Relaxed structures: P6/mmm YSi2(10-10) on I4/mmm Bi2O2Te(112)

7 cells of YSi2(10-10) on 3 of Bi2O2Te(112), with [1-216] along [3-1-1]; the film is strained by +4.0% and −0.3% in the plane and −1.7% along its normal. The learned potential PET-MAD placed the film on the substrate, for up to three pairs of terminations. DFT then relaxed up to 6 Å on each side of the interface, with the rest of the substrate held and the rest of the film rigid, and the same atoms of each slab alone.

The interface (54 Bi, 54 O, 56 Si, 27 Te and 28 Y atoms), relaxed in r2SCAN+rVV10:
219
Lattice="5.6281 6.9438 0 -11.2562 6.9438 0 0 0 50.4" pbc="T T F"
Bi -8.443 7.434 7.06
Bi -2.815 7.434 7.06
Bi 2.813 7.434 7.06
Te -0.006 2.127 7.316
Te -5.634 9.071 7.316
Te -0.006 9.071 7.316
O -7.115 5.734 7.494
O -4.145 5.734 7.494
O -1.487 5.734 7.494
O 1.483 5.734 7.494
O 4.141 5.734 7.494
O -4.145 12.678 7.494
Bi -2.817 4.105 8.191
Bi 2.811 4.105 8.191
Bi -2.817 11.049 8.191
Bi -5.63 6.269 9.023
Bi -0.002 6.269 9.023
Bi -5.63 13.213 9.023
Te -8.444 7.99 9.945
Te -2.815 7.99 9.945
Te 2.813 7.99 9.945
O -7.058 4.499 9.956
O -4.202 4.499 9.958
O -1.43 4.499 9.956
O 1.426 4.499 9.958
O -7.058 11.443 9.956
O -4.202 11.443 9.958
Bi 0 2.866 10.684
Bi -5.629 9.81 10.684
Bi 0 9.81 10.684
Bi -2.814 5.064 11.73
Bi 2.814 5.064 11.73
Bi -2.814 12.008 11.73
O -4.221 3.371 12.518
O -1.407 3.371 12.518
O 1.407 3.371 12.518
Te -5.628 6.843 12.518
Te 0 6.842 12.518
O -7.035 10.314 12.518
O -4.221 10.314 12.518
O -1.407 10.314 12.518
Te -5.628 13.786 12.518
Bi -8.442 8.621 13.307
Bi -2.814 8.621 13.307
Bi 2.814 8.621 13.307
Bi -5.628 3.924 14.303
Bi 0 3.924 14.303
Bi -5.628 10.868 14.303
O -1.407 2.23 15.091
O 1.407 2.23 15.091
Te -8.442 5.702 15.091
Te -2.814 5.702 15.091
Te 2.814 5.702 15.091
O -7.035 9.174 15.091
O -4.221 9.174 15.091
O -1.407 9.174 15.091
O 1.407 9.174 15.091
Bi 0 0.536 15.879
Bi -5.628 7.48 15.879
Bi 0 7.48 15.879
Bi -2.814 2.783 16.875
Bi -8.442 9.727 16.875
Bi -2.814 9.727 16.875
O -1.407 1.09 17.663
Te -5.628 4.562 17.663
Te 0 4.562 17.663
O -9.849 8.034 17.663
O -7.035 8.034 17.663
O -4.221 8.034 17.663
O -1.407 8.034 17.663
O 1.407 8.034 17.663
Te -5.628 11.505 17.663
Bi -8.442 6.34 18.452
Bi -2.814 6.34 18.452
Bi 2.814 6.34 18.452
Bi 0 1.643 19.448
Bi -5.628 8.587 19.448
Bi 0 8.587 19.448
Te -2.814 3.421 20.236
O -9.849 6.893 20.236
O -7.035 6.893 20.236
O -4.221 6.893 20.236
O -1.407 6.893 20.236
O 1.407 6.893 20.236
O 4.221 6.893 20.236
Te -8.442 10.365 20.236
Te -2.814 10.365 20.236
Bi -5.628 5.199 21.024
Bi 0 5.199 21.024
Bi -5.628 12.143 21.024
Bi -8.442 7.447 22.02
Bi -2.814 7.446 22.02
Bi 2.814 7.446 22.02
Te 0 2.281 22.809
O -7.035 5.753 22.809
O -4.221 5.753 22.809
O -1.407 5.753 22.809
O 1.407 5.753 22.809
O 4.221 5.753 22.809
Te -5.628 9.225 22.809
Te 0 9.225 22.809
O -4.221 12.697 22.809
Bi -2.806 4.044 23.625
Bi -2.793 10.996 23.629
Bi 2.792 4.077 23.655
Bi -5.594 6.345 24.502
Bi -5.651 13.29 24.547
Bi -0.018 6.323 24.551
Te -8.405 8.019 25.3
Te 2.804 8.01 25.334
O -7.044 4.636 25.413
O -4.251 4.631 25.383
O -1.435 4.643 25.375
O 1.413 4.657 25.424
Te -2.85 8.015 25.352
O -7.02 11.575 25.436
O -4.225 11.582 25.437
Bi 0.012 2.925 26.247
Bi -5.585 9.946 26.267
Bi 0.004 9.912 26.251
Bi 2.863 5.042 27.239
Bi -2.815 5.064 27.15
Bi -2.828 11.975 27.18
O -4.127 3.419 27.794
O 1.533 3.365 27.815
O -1.434 3.486 27.788
O -1.455 10.399 27.836
O -7.054 10.362 27.893
O -4.144 10.398 27.878
Te -0.013 0.184 28.31
Bi -8.449 8.664 28.352
Bi -2.685 1.794 28.534
Te -0.037 6.928 28.492
Bi -2.788 8.836 28.765
Te -5.682 6.025 29.488
Si -1.356 5.697 30.326
Si -1.807 3.364 30.705
Si -5.146 8.368 30.732
Si -0.435 10.58 30.697
Si 2.863 6.007 30.801
Si -4.333 11.856 30.79
Si -9.192 8.953 30.965
Y -0.279 0.459 31.754
Y 1.35 8.447 31.845
Y -3.723 5.517 31.92
Y 0.685 4.375 32.003
Y -7.621 6.504 31.964
Y -6.811 10.535 31.955
Y -2.771 9.546 32.052
Si -1.105 6.907 32.368
Si -1.98 3.008 32.97
Si -5.979 3.985 33.002
Si -5.023 7.947 33.044
Si 2.818 6.078 33.081
Si -4.363 11.985 33.068
Si -9.128 8.926 33.202
Si 0.019 2.462 34.13
Si -3.956 3.516 34.137
Si 0.68 6.554 34.076
Si -2.892 7.402 34.074
Si -6.401 12.475 34.142
Si -7.046 8.465 34.153
Si -2.338 11.503 34.163
Y 2.415 4.066 35.341
Y -1.541 4.994 35.293
Y -5.468 5.999 35.315
Y 3.231 8.007 35.331
Y -0.72 9.006 35.344
Y -4.697 9.935 35.339
Y -9.568 6.986 35.359
Si 0.078 2.535 36.446
Si -3.942 3.527 36.446
Si 0.882 6.503 36.446
Si -3.138 7.495 36.446
Si -7.158 8.487 36.446
Si -2.334 11.463 36.446
Si -6.354 12.455 36.446
Si -1.934 3.027 37.569
Si -5.954 4.019 37.569
Si 2.89 6.003 37.569
Si -1.13 6.995 37.569
Si -5.15 7.987 37.569
Si -9.17 8.979 37.569
Si -4.346 11.955 37.569
Y -0.33 0.551 38.685
Y 0.474 4.519 38.685
Y -3.546 5.511 38.685
Y -7.566 6.503 38.685
Y 1.278 8.487 38.685
Y -2.742 9.479 38.685
Y -6.762 10.471 38.685
Si -1.937 3.028 39.881
Si -5.957 4.02 39.881
Si 2.887 6.004 39.881
Si -1.133 6.996 39.881
Si -5.153 7.988 39.881
Si -9.173 8.98 39.881
Si -4.349 11.956 39.881
Si 0.078 2.539 41.041
Si -3.942 3.531 41.041
Si 0.882 6.507 41.041
Si -3.138 7.499 41.041
Si -7.158 8.491 41.041
Si -2.334 11.467 41.041
Si -6.354 12.459 41.041
Y 2.483 4.024 42.244
Y -1.537 5.016 42.244
Y -5.557 6.008 42.244
Y -9.577 7 42.244
Y 3.287 7.992 42.244
Y -0.733 8.984 42.244
Y -4.753 9.976 42.244
Si 0.066 2.538 43.314
Si -3.954 3.529 43.314
Si 0.87 6.505 43.314
Si -3.15 7.497 43.314
Si -7.17 8.489 43.314
Si -2.346 11.465 43.314
Si -6.366 12.457 43.314

The strained slab of P6/mmm YSi2(10-10) alone (56 Si and 28 Y atoms), relaxed in r2SCAN+rVV10:
84
Lattice="5.6281 6.9438 0 -11.2562 6.9438 0 0 0 25.92" pbc="T T F"
Si -1.975 2.96 6.706
Si -5.996 3.952 6.706
Si 2.849 5.936 6.706
Si -1.171 6.928 6.706
Si -5.192 7.92 6.706
Si -9.212 8.912 6.706
Si -4.388 11.888 6.706
Y -0.367 0.48 7.799
Y 0.437 4.448 7.799
Y -3.583 5.44 7.799
Y -7.603 6.432 7.799
Y 1.241 8.416 7.799
Y -2.779 9.408 7.799
Y -6.799 10.4 7.799
Si -1.975 2.961 8.961
Si -5.995 3.953 8.961
Si 2.849 5.937 8.961
Si -1.171 6.929 8.961
Si -5.191 7.92 8.961
Si -9.211 8.913 8.961
Si -4.387 11.888 8.961
Si 0.035 2.463 10.099
Si -3.985 3.455 10.099
Si 0.839 6.431 10.099
Si -3.181 7.423 10.099
Si -7.202 8.415 10.099
Si -2.377 11.391 10.099
Si -6.397 12.383 10.099
Y 2.446 3.952 11.297
Y -1.574 4.944 11.297
Y -5.594 5.936 11.297
Y -9.614 6.928 11.297
Y 3.25 7.92 11.297
Y -0.77 8.912 11.297
Y -4.79 9.904 11.297
Si 0.036 2.466 12.401
Si -3.984 3.458 12.401
Si 0.84 6.434 12.401
Si -3.18 7.426 12.401
Si -7.2 8.418 12.401
Si -2.376 11.394 12.401
Si -6.396 12.386 12.401
Si -1.976 2.958 13.525
Si -5.996 3.95 13.525
Si 2.848 5.934 13.525
Si -1.172 6.926 13.525
Si -5.192 7.918 13.525
Si -9.212 8.91 13.525
Si -4.388 11.886 13.525
Y -0.371 0.482 14.641
Y 0.433 4.45 14.641
Y -3.587 5.442 14.641
Y -7.608 6.434 14.641
Y 1.236 8.418 14.641
Y -2.783 9.41 14.641
Y -6.804 10.402 14.641
Si -1.979 2.958 15.836
Si -5.999 3.95 15.836
Si 2.845 5.934 15.836
Si -1.175 6.926 15.836
Si -5.195 7.918 15.836
Si -9.215 8.91 15.836
Si -4.391 11.886 15.836
Si 0.036 2.47 16.996
Si -3.984 3.462 16.996
Si 0.84 6.438 16.996
Si -3.18 7.43 16.996
Si -7.2 8.422 16.996
Si -2.376 11.398 16.996
Si -6.396 12.39 16.996
Y 2.441 3.954 18.2
Y -1.579 4.947 18.2
Y -5.599 5.939 18.2
Y -9.619 6.93 18.2
Y 3.245 7.922 18.2
Y -0.775 8.914 18.2
Y -4.795 9.906 18.2
Si 0.024 2.468 19.27
Si -3.996 3.46 19.27
Si 0.828 6.436 19.27
Si -3.192 7.428 19.27
Si -7.212 8.42 19.27
Si -2.388 11.396 19.27
Si -6.408 12.388 19.27
